Relaxed surfaces of SiNi3 (I4/mmm)

Miller indices refer to the conventional cell with roughly a = 3.4 Å, c = 7.3 Å. A slab's termination, or an adsorbate's site, needn't be the most stable one. Unless it was free, the lattice is the bulk crystal's, which may come from another functional.

A (001) slab (15 Ni and 5 Si atoms), relaxed in r2SCAN with the first 8 atoms held:
20
Lattice="3.5447 0 0 0 3.5447 0 0 0 28.9374" pbc="T T F"
Si 0 0 11.976
Ni 1.772 1.772 11.976
Ni 1.772 0 13.638
Ni 0 1.772 13.638
Ni 0 0 15.3
Si 1.772 1.772 15.3
Ni 1.772 0 16.962
Ni 0 1.772 16.962
Ni 1.772 0 7.08
Ni 0 1.772 7.08
Si 1.772 1.772 8.628
Ni 0 0 8.658
Ni 1.772 0 10.316
Ni 0 1.772 10.316
Si 0 0 18.65
Ni 1.772 1.772 18.614
Ni 1.772 0 20.308
Ni 0 1.772 20.308
Si 1.772 1.772 21.822
Ni 0 0 22.066
